Relaxed structures: Fm-3m LaS(100) on Fm-3m ScS(100)

4 cells of LaS(100) on 5 of ScS(100), with [01-1] along [01-3]; the film is strained by −0.8% and −0.8% in the plane and +0.5% along its normal. The learned potential PET-MAD placed the film on the substrate, for up to three pairs of terminations. DFT then relaxed up to 6 Å on each side of the interface, with the rest of the substrate held and the rest of the film rigid, and the same atoms of each slab alone.

The interface (16 La, 41 S and 25 Sc atoms), relaxed in r2SCAN+rVV10:
82
Lattice="3.6805 7.3609 0 -7.3609 3.6805 0 0 0 35.84" pbc="T T F"
S -1.841 1.835 6.646
S -5.521 5.516 6.646
S -1.84 5.516 6.646
S 1.84 5.516 6.646
S -1.84 9.196 6.646
Sc -3.681 3.675 6.951
Sc 0 3.675 6.951
Sc -3.681 7.355 6.951
Sc 0 7.355 6.951
Sc -3.681 11.036 6.951
Sc -1.839 1.836 9.331
Sc -5.52 5.517 9.331
Sc -1.839 5.517 9.331
Sc 1.841 5.517 9.331
Sc -1.839 9.197 9.331
S -3.682 3.676 9.413
S -0.001 3.676 9.413
S -3.682 7.356 9.413
S -0.001 7.356 9.413
S -3.682 11.037 9.413
Sc 0 0 11.957
S -1.84 1.84 11.957
Sc -3.681 3.68 11.957
Sc 0 3.681 11.957
S -5.521 5.521 11.957
S -1.84 5.521 11.957
S 1.84 5.521 11.957
Sc -3.681 7.361 11.957
Sc 0 7.361 11.957
S -1.84 9.201 11.957
S -7.336 3.676 14.515
S 0.018 3.654 14.5
S -3.65 7.351 14.503
S 0.006 7.353 14.528
S -3.653 3.661 14.622
Sc -5.474 5.512 14.642
Sc -1.814 5.493 14.648
Sc 1.851 5.514 14.585
Sc -1.825 1.81 14.655
Sc -1.829 9.203 14.652
Sc 0.069 3.609 16.958
Sc -7.337 3.691 16.998
Sc -0.048 7.33 17.029
Sc -3.633 7.396 16.964
S 1.849 5.513 17.153
S -1.812 1.758 17.297
Sc -3.616 3.616 17.311
S -5.424 5.531 17.279
S -1.786 5.46 17.286
S -1.854 9.219 17.29
S -3.316 3.503 20.11
S 0.391 1.649 20.321
La -0.548 4.475 20.326
La -4.261 6.235 20.288
S -1.414 7.176 20.274
La 1.385 8.107 20.26
La -2.371 9.865 20.254
S 2.224 5.327 20.4
La 0.428 1.628 23.243
La -3.254 3.477 23.217
S -0.484 4.383 23.193
S -4.163 6.237 23.175
La -1.405 7.152 23.233
S 1.346 8.073 23.165
S -2.328 9.915 23.167
La 2.275 5.313 23.268
S 0.434 1.631 26.125
S -3.246 3.471 26.125
La -0.484 4.391 26.133
S 2.275 5.311 26.125
La -4.165 6.232 26.133
S -1.406 7.151 26.125
La 1.356 8.072 26.133
La -2.325 9.912 26.133
La 0.435 1.631 28.94
La -3.246 3.471 28.94
La 2.275 5.311 28.94
La -1.406 7.152 28.94
S -0.484 4.391 29.191
S -4.165 6.231 29.191
S 1.356 8.071 29.191
S -2.325 9.911 29.191

The strained slab of Fm-3m LaS(100) alone (16 La and 16 S atoms), relaxed in r2SCAN+rVV10:
32
Lattice="3.6805 7.3609 0 -7.3609 3.6805 0 0 0 22.4" pbc="T T F"
S 0.487 1.587 6.692
S -3.193 3.428 6.692
S 2.327 5.268 6.693
S -1.353 7.108 6.693
La -0.433 4.348 6.963
La -4.113 6.188 6.963
La 1.407 8.028 6.963
La -2.273 9.869 6.963
La 0.487 1.586 9.749
La -3.193 3.426 9.749
La 2.328 5.267 9.749
La -1.353 7.107 9.749
S -0.433 4.347 9.759
S -4.113 6.187 9.759
S 1.408 8.027 9.759
S -2.273 9.868 9.759
S 0.487 1.584 12.657
S -3.194 3.425 12.657
La -0.432 4.345 12.665
S 2.327 5.265 12.657
La -4.113 6.186 12.665
S -1.354 7.105 12.657
La 1.408 8.026 12.665
La -2.272 9.866 12.665
La 0.487 1.585 15.472
La -3.194 3.425 15.472
La 2.327 5.265 15.472
La -1.354 7.106 15.472
S -0.432 4.345 15.723
S -4.113 6.185 15.723
S 1.408 8.025 15.723
S -2.273 9.865 15.723
